Relaxed structures: Fd-3m YRh2(110) on Fm-3m TiN(100)

2 cells of YRh2(110) on 9 of TiN(100), with [1-12] along [011]; the film is strained by +3.9% and −2.0% in the plane and −0.6% along its normal. The learned potential PET-MAD placed the film on the substrate, for up to three pairs of terminations. DFT then relaxed up to 6 Å on each side of the interface, with the rest of the substrate held and the rest of the film rigid, and the same atoms of each slab alone.

The interface (54 N, 40 Rh, 54 Ti and 20 Y atoms), relaxed in r2SCAN+rVV10:
168
Lattice="-8.9787 0 0 -2.9929 -8.9787 0 0 0 38.4" pbc="T T F"
N -8.977 -5.986 7.146
N -5.984 -5.986 7.146
N -2.992 -5.986 7.146
N -8.977 -2.993 7.146
N -5.984 -2.993 7.146
N -2.992 -2.993 7.146
N -8.977 0 7.146
N -5.984 0 7.146
N -2.991 0 7.146
Ti -10.475 -7.485 7.328
Ti -7.482 -7.485 7.328
Ti -4.489 -7.485 7.328
Ti -7.482 -4.492 7.328
Ti -4.489 -4.492 7.328
Ti -1.496 -4.492 7.328
Ti -7.482 -1.499 7.328
Ti -4.489 -1.499 7.328
Ti -1.496 -1.499 7.328
N -10.475 -7.484 9.309
N -7.482 -7.484 9.309
N -4.49 -7.484 9.309
Ti -8.981 -5.988 9.329
Ti -5.988 -5.988 9.329
Ti -2.995 -5.988 9.329
N -7.482 -4.491 9.309
N -4.49 -4.491 9.309
N -1.497 -4.491 9.309
Ti -8.981 -2.995 9.329
Ti -5.988 -2.995 9.329
Ti -2.995 -2.995 9.329
N -7.483 -1.498 9.309
N -4.49 -1.498 9.309
N -1.497 -1.498 9.309
Ti -5.988 -0.002 9.329
Ti -2.995 -0.002 9.329
Ti -0.002 -0.002 9.329
Ti -10.478 -7.482 11.409
Ti -7.485 -7.482 11.409
Ti -4.492 -7.482 11.409
N -8.979 -5.987 11.439
N -5.986 -5.987 11.439
N -2.993 -5.987 11.439
Ti -7.485 -4.49 11.409
Ti -4.492 -4.49 11.409
Ti -1.499 -4.49 11.409
N -8.979 -2.994 11.439
N -5.986 -2.994 11.439
N -2.993 -2.994 11.439
Ti -7.485 -1.497 11.409
Ti -4.492 -1.497 11.409
Ti -1.499 -1.497 11.409
N -5.986 -0.001 11.439
N -2.993 -0.001 11.439
N -0.001 -0.001 11.439
N -10.477 -7.484 13.521
N -7.484 -7.483 13.505
N -4.492 -7.481 13.521
Ti -5.983 -5.975 13.544
N -7.485 -4.489 13.525
N -4.489 -4.489 13.511
N -1.5 -4.494 13.527
Ti -8.978 -2.996 13.545
Ti -5.988 -2.994 13.532
Ti -2.997 -2.991 13.545
N -7.487 -1.498 13.511
N -4.491 -1.498 13.525
N -1.496 -1.494 13.527
Ti -5.992 -0.012 13.544
Ti -5.985 -8.969 13.56
Ti -2.99 -8.972 13.556
Ti -8.983 -5.997 13.56
Ti -3 -5.994 13.555
Ti -10.473 -7.468 15.627
Ti -7.484 -7.483 15.601
Ti -4.495 -7.498 15.626
Ti -7.492 -4.488 15.63
Ti -4.48 -4.476 15.632
Ti -1.498 -4.487 15.646
Ti -7.495 -1.511 15.632
Ti -4.483 -1.499 15.63
Ti -1.498 -1.5 15.645
N -5.987 -8.974 15.695
N -8.982 -5.992 15.695
N -5.985 -5.987 15.656
N -2.995 -5.987 15.67
N -8.984 -2.99 15.684
N -5.988 -2.994 15.665
N -2.991 -2.998 15.684
N -5.99 -0.001 15.655
N -0.001 0 15.67
Ti -11.933 -8.961 17.728
Ti -8.981 -8.972 17.69
Ti -6.018 -8.947 17.744
N -7.484 -7.483 17.678
Ti -8.95 -6.019 17.744
Ti -5.987 -5.994 17.69
Ti -3.035 -6.005 17.728
N -10.455 -4.471 17.715
N -7.503 -4.479 17.71
N -4.498 -4.463 17.732
Ti -8.979 -2.989 17.728
Ti -2.996 -2.998 17.728
N -7.477 -1.524 17.731
N -4.472 -1.509 17.71
N -1.52 -1.516 17.716
Ti -5.988 -2.994 17.753
N -10.454 -7.537 17.9
N -4.514 -7.429 17.9
Rh -7.027 -4.874 19.685
Rh -2.052 -4.899 19.671
Rh -4.949 -1.113 19.684
Rh -0.943 -1.089 19.671
Y -10.326 -7.794 20.51
Y -4.641 -7.173 20.51
Y -4.473 -3.732 20.803
Y -7.502 -2.256 20.805
Rh -7.483 -7.483 20.912
Rh -9.008 -5.27 21.185
Rh -2.967 -0.717 21.183
Rh -1.498 -2.994 21.362
Rh -2.393 -5.393 22.183
Rh -6.638 -5.257 22.208
Rh -5.337 -0.73 22.208
Rh -0.604 -0.595 22.183
Y -5.942 -8.029 23.504
Y -9.026 -6.937 23.505
Rh -5.987 -2.994 23.542
Rh -2.995 -7.483 23.579
Rh -4.495 -5.254 23.584
Y -8.926 -3.571 23.596
Y -3.05 -2.416 23.595
Rh -7.479 -0.733 23.584
Rh -6.735 -5.239 24.872
Rh -2.247 -5.236 24.871
Rh -5.239 -0.747 24.871
Rh -0.75 -0.75 24.872
Y -10.472 -8.073 26.189
Rh -7.485 -7.484 26.19
Y -4.495 -6.893 26.189
Rh -8.98 -5.239 26.186
Y -4.486 -3.583 26.189
Rh -1.499 -2.995 26.19
Y -7.488 -2.403 26.189
Rh -2.994 -0.749 26.186
Rh -6.735 -5.246 27.556
Rh -2.245 -5.236 27.558
Rh -0.749 -0.757 27.556
Rh -5.238 -0.746 27.558
Y -6.002 -8.101 28.723
Y -8.958 -6.874 28.724
Y -8.995 -3.611 28.723
Y -2.972 -2.385 28.724
Rh -2.987 -7.49 28.822
Rh -4.489 -5.249 28.844
Rh -5.98 -3.001 28.822
Rh -7.482 -0.759 28.844
Rh -2.275 -5.316 30.216
Rh -6.701 -5.173 30.215
Rh -5.268 -0.827 30.216
Rh -0.715 -0.684 30.215
Rh -7.478 -7.49 31.171
Rh -1.492 -3.001 31.171
Y -10.339 -8.016 31.293
Y -4.615 -6.962 31.29
Rh -8.976 -5.244 31.257
Y -4.353 -3.526 31.293
Y -7.607 -2.472 31.29
Rh -2.99 -0.754 31.257

The strained slab of Fd-3m YRh2(110) alone (40 Rh and 20 Y atoms), relaxed in r2SCAN+rVV10:
60
Lattice="-8.9787 0 0 -2.9929 -8.9787 0 0 0 25.6" pbc="T T F"
Rh -2.39 -5.336 7.028
Rh -6.604 -5.134 7.028
Rh -5.383 -0.846 7.028
Rh -0.619 -0.644 7.028
Y -10.404 -8.011 7.967
Y -4.578 -6.951 7.966
Y -4.418 -3.523 7.97
Y -7.569 -2.46 7.969
Rh -8.986 -5.236 8.203
Rh -3.001 -0.747 8.203
Rh -7.49 -7.481 8.318
Rh -1.505 -2.992 8.319
Rh -6.727 -5.226 9.557
Rh -2.267 -5.248 9.557
Rh -5.26 -0.758 9.557
Rh -0.741 -0.737 9.557
Y -5.972 -8.066 10.755
Rh -3 -7.481 10.824
Y -9.007 -6.896 10.755
Rh -4.497 -5.237 10.811
Y -8.966 -3.578 10.755
Rh -5.993 -2.992 10.824
Y -3.021 -2.405 10.755
Rh -7.49 -0.748 10.811
Rh -6.741 -5.237 12.136
Rh -2.253 -5.234 12.135
Rh -5.245 -0.745 12.135
Rh -0.755 -0.748 12.136
Y -10.478 -8.071 13.453
Rh -7.491 -7.482 13.454
Y -4.501 -6.891 13.453
Rh -8.986 -5.237 13.451
Y -4.492 -3.581 13.453
Rh -1.505 -2.993 13.454
Y -7.494 -2.401 13.453
Rh -3 -0.747 13.451
Rh -6.741 -5.244 14.82
Rh -2.251 -5.233 14.822
Rh -0.755 -0.755 14.82
Rh -5.243 -0.744 14.822
Y -6.008 -8.098 15.987
Y -8.964 -6.872 15.988
Y -9.001 -3.609 15.987
Y -2.978 -2.383 15.988
Rh -2.993 -7.488 16.086
Rh -4.495 -5.247 16.108
Rh -5.986 -2.999 16.086
Rh -7.488 -0.757 16.108
Rh -2.281 -5.314 17.48
Rh -6.707 -5.171 17.48
Rh -5.274 -0.824 17.48
Rh -0.721 -0.682 17.48
Rh -7.484 -7.488 18.435
Rh -1.498 -2.998 18.435
Rh -8.982 -5.242 18.521
Rh -2.996 -0.752 18.521
Y -10.345 -8.014 18.557
Y -4.621 -6.96 18.554
Y -4.359 -3.524 18.557
Y -7.613 -2.47 18.554

The interface (54 N, 40 Rh, 54 Ti and 20 Y atoms), relaxed in r2SCAN+rVV10:
168
Lattice="-8.9787 0 0 -2.9929 -8.9787 0 0 0 38.4" pbc="T T F"
N -8.977 -5.986 6.749
N -5.984 -5.986 6.749
N -2.992 -5.986 6.749
N -8.977 -2.993 6.749
N -5.984 -2.993 6.749
N -2.992 -2.993 6.749
N -8.977 0 6.749
N -5.984 0 6.749
N -2.991 0 6.749
Ti -10.475 -7.485 6.931
Ti -7.482 -7.485 6.931
Ti -4.489 -7.485 6.931
Ti -7.482 -4.492 6.931
Ti -4.489 -4.492 6.931
Ti -1.496 -4.492 6.931
Ti -7.482 -1.499 6.931
Ti -4.489 -1.499 6.931
Ti -1.496 -1.499 6.931
N -10.475 -7.484 8.912
N -7.482 -7.484 8.912
N -4.49 -7.484 8.912
Ti -8.981 -5.988 8.932
Ti -5.988 -5.988 8.932
Ti -2.995 -5.988 8.932
N -7.482 -4.491 8.912
N -4.49 -4.491 8.912
N -1.497 -4.491 8.912
Ti -8.981 -2.995 8.932
Ti -5.988 -2.995 8.932
Ti -2.995 -2.995 8.932
N -7.483 -1.498 8.912
N -4.49 -1.498 8.912
N -1.497 -1.498 8.912
Ti -5.988 -0.002 8.932
Ti -2.995 -0.002 8.932
Ti -0.002 -0.002 8.932
Ti -10.478 -7.482 11.013
Ti -7.485 -7.482 11.013
Ti -4.492 -7.482 11.013
N -8.979 -5.987 11.042
N -5.986 -5.987 11.042
N -2.993 -5.987 11.042
Ti -7.485 -4.49 11.013
Ti -4.492 -4.49 11.013
Ti -1.499 -4.49 11.013
N -8.979 -2.994 11.042
N -5.986 -2.994 11.042
N -2.993 -2.994 11.042
Ti -7.485 -1.497 11.013
Ti -4.492 -1.497 11.013
Ti -1.499 -1.497 11.013
N -5.986 -0.001 11.042
N -2.993 -0.001 11.042
N -0.001 -0.001 11.042
Ti -5.974 -8.97 13.149
N -10.479 -7.482 13.115
N -7.487 -7.488 13.114
N -4.494 -7.485 13.11
Ti -8.983 -5.984 13.137
N -7.489 -4.49 13.11
N -4.492 -4.488 13.121
N -1.497 -4.484 13.121
Ti -8.958 -2.969 13.147
N -7.483 -1.497 13.13
N -4.489 -1.498 13.129
N -1.502 -1.499 13.138
Ti -5.984 -5.976 13.152
Ti -3.013 -5.997 13.154
Ti -5.991 -3.003 13.172
Ti -3.007 -2.994 13.157
Ti -6.002 -0.027 13.159
Ti -0.003 0 13.16
Ti -10.47 -7.49 15.235
Ti -7.49 -7.492 15.201
Ti -4.516 -7.495 15.208
N -3.002 -5.987 15.247
Ti -10.46 -4.464 15.212
Ti -7.503 -4.488 15.217
Ti -4.495 -4.49 15.249
Ti -1.492 -1.506 15.248
N -8.986 -5.989 15.255
N -5.99 -5.984 15.271
N -8.974 -2.984 15.301
N -5.991 -2.997 15.303
N -3.002 -2.99 15.27
Ti -7.5 -1.506 15.257
Ti -4.491 -1.485 15.259
N -5.995 -0.007 15.254
N -2.995 -0.012 15.284
N -0.009 0 15.291
N -7.491 -7.472 17.187
Ti -3.012 -6.018 17.246
N -10.47 -4.507 17.197
Ti -3.056 -8.908 17.342
Ti -6.013 -6 17.314
Ti -8.96 -5.945 17.297
N -7.498 -4.505 17.337
Ti -6.013 -3.082 17.344
Ti -3.016 -2.989 17.286
Ti -6.009 -0.029 17.269
Ti -5.94 -8.938 17.37
N -10.517 -7.46 17.423
N -4.496 -7.464 17.357
Ti -8.935 -2.98 17.419
N -1.504 -1.489 17.39
N -4.518 -4.521 17.475
N -7.463 -1.475 17.487
N -4.465 -1.536 17.466
Rh -7.834 -7.799 19.123
Rh -1.712 -4.288 19.152
Rh -1.293 -1.459 19.48
Y -7.393 -1.134 19.907
Rh -5.419 -7.894 20.048
Y -4.268 -4.987 20.017
Y -4.085 -1.553 19.998
Y -10.241 -6.824 20.108
Rh -8.5 -3.579 20.246
Rh -7.013 -5.687 20.386
Rh -6.192 -3.392 21.348
Rh -3.294 -8.319 21.352
Rh -1.795 -3.408 21.501
Rh -7.633 -8.043 21.564
Rh -9.981 -8.071 22.716
Y -5.469 -6.374 22.744
Rh -2.566 -5.83 22.664
Y -8.586 -5.269 22.72
Rh -4.013 -3.526 22.717
Y -2.48 -0.718 22.699
Y -8.479 -1.934 22.769
Rh -5.472 -1.276 22.773
Rh -1.764 -3.64 24.049
Rh -6.263 -3.548 24.037
Rh -7.771 -8.047 24.097
Rh -3.25 -8.048 24.054
Rh -5.507 -8.056 25.352
Y -9.992 -6.401 25.355
Rh -7.005 -5.812 25.355
Y -4.015 -5.221 25.354
Rh -8.5 -3.567 25.352
Y -4.006 -1.912 25.355
Rh -1.019 -1.323 25.355
Y -7.008 -0.732 25.354
Rh -7.772 -8.075 26.623
Rh -1.786 -3.585 26.623
Rh -3.262 -8.067 26.731
Rh -6.255 -3.578 26.731
Y -5.482 -6.408 27.947
Y -8.475 -1.919 27.947
Rh -9.985 -8.018 28.021
Rh -2.5 -5.811 28.021
Y -8.497 -5.231 27.953
Rh -3.999 -3.528 28.021
Rh -5.493 -1.322 28.021
Y -2.511 -0.741 27.953
Rh -7.705 -8.057 29.19
Rh -1.719 -3.568 29.19
Rh -3.197 -8.007 29.423
Rh -6.19 -3.517 29.423
Rh -6.994 -5.83 30.408
Rh -1.008 -1.341 30.408
Rh -5.487 -8.06 30.474
Rh -8.48 -3.571 30.474
Y -4.061 -5.2 30.579
Y -7.054 -0.711 30.579
Y -9.814 -6.249 30.745
Y -3.828 -1.76 30.745
Rh -7.947 -8.201 31.689
Rh -1.961 -3.712 31.689

The strained slab of Fd-3m YRh2(110) alone (40 Rh and 20 Y atoms), relaxed in r2SCAN+rVV10:
60
Lattice="-8.9787 0 0 -2.9929 -8.9787 0 0 0 25.92" pbc="T T F"
Rh -8.017 -8.192 6.598
Rh -2.031 -3.703 6.598
Y -9.881 -6.24 7.575
Y -3.895 -1.75 7.575
Rh -5.579 -8.057 7.82
Y -4.12 -5.193 7.75
Rh -8.572 -3.568 7.82
Y -7.113 -0.703 7.75
Rh -7.063 -5.818 7.954
Rh -1.077 -1.329 7.954
Rh -3.291 -7.99 8.969
Rh -6.284 -3.5 8.969
Rh -7.785 -8.078 9.124
Rh -1.799 -3.588 9.124
Rh -10.047 -8.026 10.311
Y -5.536 -6.405 10.348
Rh -2.557 -5.804 10.349
Rh -4.061 -3.537 10.311
Y -8.529 -1.915 10.348
Rh -5.55 -1.315 10.349
Y -8.549 -5.218 10.351
Y -2.563 -0.729 10.351
Rh -3.312 -8.053 11.643
Rh -6.304 -3.564 11.643
Rh -7.79 -8.036 11.659
Rh -1.804 -3.547 11.659
Rh -5.56 -8.048 12.966
Y -10.045 -6.393 12.969
Rh -7.058 -5.804 12.97
Y -4.069 -5.213 12.968
Rh -8.553 -3.559 12.966
Y -4.059 -1.903 12.969
Rh -1.072 -1.315 12.97
Y -7.061 -0.723 12.968
Rh -7.825 -8.067 14.237
Rh -1.839 -3.577 14.237
Rh -3.315 -8.059 14.345
Rh -6.308 -3.57 14.345
Rh -10.038 -8.01 15.635
Y -5.535 -6.4 15.561
Rh -2.553 -5.803 15.635
Y -8.55 -5.223 15.568
Rh -4.052 -3.52 15.635
Y -8.528 -1.911 15.561
Rh -5.546 -1.314 15.635
Y -2.565 -0.733 15.568
Rh -7.758 -8.049 16.805
Rh -1.772 -3.56 16.805
Rh -3.25 -7.998 17.038
Rh -6.243 -3.509 17.038
Rh -7.047 -5.822 18.022
Rh -1.062 -1.333 18.022
Rh -5.54 -8.052 18.088
Rh -8.533 -3.563 18.088
Y -4.115 -5.192 18.194
Y -7.108 -0.703 18.194
Y -9.867 -6.241 18.359
Y -3.881 -1.752 18.359
Rh -8 -8.193 19.304
Rh -2.014 -3.704 19.304

The interface (54 N, 40 Rh, 54 Ti and 20 Y atoms), relaxed in r2SCAN+rVV10:
168
Lattice="-8.9787 0 0 -2.9929 -8.9787 0 0 0 38.4" pbc="T T F"
N -8.977 -5.986 6.916
N -5.984 -5.986 6.916
N -2.992 -5.986 6.916
N -8.977 -2.993 6.916
N -5.984 -2.993 6.916
N -2.992 -2.993 6.916
N -8.977 0 6.916
N -5.984 0 6.916
N -2.991 0 6.916
Ti -10.475 -7.485 7.098
Ti -7.482 -7.485 7.098
Ti -4.489 -7.485 7.098
Ti -7.482 -4.492 7.098
Ti -4.489 -4.492 7.098
Ti -1.496 -4.492 7.098
Ti -7.482 -1.499 7.098
Ti -4.489 -1.499 7.098
Ti -1.496 -1.499 7.098
N -10.475 -7.484 9.079
N -7.482 -7.484 9.079
N -4.49 -7.484 9.079
Ti -8.981 -5.988 9.1
Ti -5.988 -5.988 9.1
Ti -2.995 -5.988 9.1
N -7.482 -4.491 9.079
N -4.49 -4.491 9.079
N -1.497 -4.491 9.079
Ti -8.981 -2.995 9.1
Ti -5.988 -2.995 9.1
Ti -2.995 -2.995 9.1
N -7.483 -1.498 9.079
N -4.49 -1.498 9.079
N -1.497 -1.498 9.079
Ti -5.988 -0.002 9.1
Ti -2.995 -0.002 9.1
Ti -0.002 -0.002 9.1
Ti -10.478 -7.482 11.18
Ti -7.485 -7.482 11.18
Ti -4.492 -7.482 11.18
N -8.979 -5.987 11.209
N -5.986 -5.987 11.209
N -2.993 -5.987 11.209
Ti -7.485 -4.49 11.18
Ti -4.492 -4.49 11.18
Ti -1.499 -4.49 11.18
N -8.979 -2.994 11.209
N -5.986 -2.994 11.209
N -2.993 -2.994 11.209
Ti -7.485 -1.497 11.18
Ti -4.492 -1.497 11.18
Ti -1.499 -1.497 11.18
N -5.986 -0.001 11.209
N -2.993 -0.001 11.209
N -0.001 -0.001 11.209
N -10.476 -7.485 13.273
N -7.486 -7.487 13.274
N -4.489 -7.484 13.29
Ti -8.986 -5.993 13.316
Ti -5.987 -5.987 13.322
Ti -2.989 -5.98 13.316
N -7.485 -4.49 13.29
N -4.488 -4.487 13.273
N -1.498 -4.489 13.272
Ti -8.977 -2.992 13.344
Ti -5.984 -2.991 13.333
Ti -2.995 -2.992 13.303
N -7.482 -1.498 13.305
N -4.491 -1.497 13.304
N -1.499 -1.496 13.305
Ti -5.987 -0.002 13.303
Ti -2.998 -0.004 13.333
Ti -0.004 -0.003 13.344
N -5.988 -8.977 15.447
Ti -10.48 -7.511 15.366
Ti -7.5 -7.497 15.369
Ti -4.477 -7.504 15.422
N -8.983 -5.99 15.409
N -5.988 -5.987 15.4
N -2.992 -5.983 15.409
Ti -7.497 -4.469 15.422
Ti -4.475 -4.477 15.368
Ti -1.495 -4.462 15.365
N -5.986 -2.996 15.447
N -2.989 -2.982 15.44
Ti -4.491 -1.497 15.411
N -5.993 -0.012 15.44
N -8.982 -2.989 15.456
Ti -7.493 -1.504 15.469
Ti -1.489 -1.49 15.469
N -8.979 -0.006 15.457
Ti -5.987 -5.986 17.347
Ti -9.035 -6.063 17.426
Ti -2.94 -5.91 17.427
Ti -11.907 -8.872 17.49
Ti -6.077 -8.909 17.483
N -10.482 -7.477 17.461
N -7.485 -7.457 17.5
N -10.471 -4.496 17.46
N -4.49 -4.516 17.498
Ti -9.047 -3.102 17.489
Ti -5.899 -3.065 17.482
N -4.491 -1.497 17.527
Ti -8.96 -8.965 17.568
Ti -3.015 -3.008 17.566
N -7.485 -1.508 17.628
N -1.497 -1.487 17.628
N -4.485 -7.446 17.658
N -7.489 -4.527 17.659
Rh -4.491 -1.503 19.608
Rh -8.931 -8.082 19.905
Rh -3.045 -3.904 19.899
Y -4.476 -6.805 20.015
Rh -10.478 -5.994 20.043
Y -7.501 -5.18 20.014
Y -7.361 -1.775 19.965
Y -1.622 -1.229 19.965
Rh -11.226 -8.274 21.11
Rh -6.737 -8.296 21.122
Rh -9.73 -3.712 21.109
Rh -5.236 -3.689 21.121
Rh -4.496 -8.283 22.474
Y -8.962 -6.553 22.533
Rh -5.987 -5.992 22.474
Y -3.013 -5.431 22.532
Rh -7.479 -3.702 22.471
Y -3.035 -2.141 22.543
Rh -8.98 -1.503 22.504
Y -5.946 -0.866 22.542
Rh -11.2 -8.216 23.747
Rh -9.753 -3.77 23.747
Rh -6.744 -8.248 23.76
Rh -5.232 -3.737 23.759
Rh -8.98 -8.237 25.095
Y -4.487 -6.581 25.098
Rh -10.478 -5.993 25.098
Y -7.489 -5.401 25.097
Rh -2.994 -3.748 25.095
Y -7.479 -2.092 25.098
Rh -4.492 -1.503 25.098
Y -1.503 -0.912 25.097
Rh -11.225 -8.237 26.41
Rh -6.736 -8.235 26.409
Rh -9.729 -3.745 26.409
Rh -5.239 -3.748 26.41
Rh -4.49 -8.24 27.751
Y -8.961 -6.579 27.777
Rh -5.987 -5.994 27.781
Y -3.013 -5.407 27.777
Rh -7.483 -3.751 27.751
Y -2.975 -2.089 27.777
Rh -8.979 -1.504 27.781
Y -6.006 -0.917 27.777
Rh -11.257 -8.244 29.021
Rh -6.702 -8.235 29.018
Rh -5.271 -3.755 29.021
Rh -9.695 -3.746 29.018
Rh -8.981 -8.242 30.319
Rh -10.476 -5.995 30.283
Rh -2.995 -3.753 30.319
Rh -4.49 -1.506 30.283
Y -4.386 -6.503 30.593
Y -7.589 -5.485 30.598
Y -7.379 -2.014 30.593
Y -1.604 -0.996 30.598
Rh -11.378 -8.335 31.51
Rh -6.575 -8.131 31.506
Rh -5.392 -3.846 31.51
Rh -9.568 -3.642 31.506

The strained slab of Fd-3m YRh2(110) alone (40 Rh and 20 Y atoms), relaxed in r2SCAN+rVV10:
60
Lattice="-8.9787 0 0 -2.9929 -8.9787 0 0 0 25.6" pbc="T T F"
Rh -8.982 -8.231 7.014
Y -4.347 -6.494 7.034
Y -7.631 -5.481 7.035
Rh -2.996 -3.742 7.014
Y -7.341 -2.005 7.034
Y -1.645 -0.99 7.035
Rh -10.48 -5.988 7.229
Rh -4.494 -1.498 7.229
Rh -11.252 -8.324 8.139
Rh -6.712 -8.142 8.139
Rh -5.266 -3.835 8.139
Rh -9.705 -3.652 8.139
Rh -4.493 -8.234 9.479
Rh -5.988 -5.989 9.534
Rh -7.486 -3.745 9.479
Rh -8.981 -1.5 9.535
Y -9 -6.61 9.6
Y -2.978 -5.368 9.6
Y -3.014 -2.12 9.6
Y -5.971 -0.879 9.6
Rh -6.743 -8.251 10.787
Rh -11.222 -8.215 10.787
Rh -9.736 -3.762 10.787
Rh -5.236 -3.726 10.787
Rh -8.982 -8.232 12.143
Y -4.488 -6.577 12.146
Rh -10.48 -5.988 12.147
Y -7.491 -5.397 12.145
Rh -2.996 -3.743 12.143
Y -7.481 -2.088 12.146
Rh -4.494 -1.499 12.147
Y -1.505 -0.907 12.145
Rh -11.227 -8.233 13.458
Rh -6.738 -8.23 13.457
Rh -9.731 -3.741 13.457
Rh -5.241 -3.743 13.458
Rh -4.492 -8.235 14.799
Y -8.962 -6.574 14.825
Rh -5.988 -5.989 14.829
Y -3.015 -5.402 14.825
Rh -7.485 -3.746 14.799
Y -2.977 -2.085 14.825
Rh -8.981 -1.5 14.829
Y -6.008 -0.913 14.825
Rh -11.259 -8.24 16.07
Rh -6.704 -8.23 16.067
Rh -5.273 -3.75 16.07
Rh -9.697 -3.741 16.067
Rh -10.477 -5.99 17.331
Rh -4.492 -1.501 17.331
Rh -8.983 -8.238 17.367
Rh -2.997 -3.749 17.367
Y -4.388 -6.498 17.641
Y -7.591 -5.481 17.646
Y -7.381 -2.009 17.641
Y -1.605 -0.992 17.646
Rh -11.38 -8.331 18.558
Rh -6.577 -8.127 18.555
Rh -5.394 -3.841 18.558
Rh -9.57 -3.638 18.555
